Relaxed surfaces of Se3K2La2 (R-3m)

Miller indices refer to the conventional cell with roughly a = 4.3 Å, c = 46.2 Å. A slab's termination, or an adsorbate's site, needn't be the most stable one. Unless it was free, the lattice is the bulk crystal's, which may come from another functional.

A (0001) slab (2 K, 2 La and 3 Se atoms), relaxed in r2SCAN+rVV10:
7
Lattice="4.3486 0 0 -2.1743 3.766 0 0 0 26.6166" pbc="T T F"
K 0 0 7.864
Se 0 2.511 9.847
La 2.174 1.255 11.572
Se 0 0 13.308
La 0 2.511 15.045
Se 2.174 1.255 16.769
K 0 0 18.753
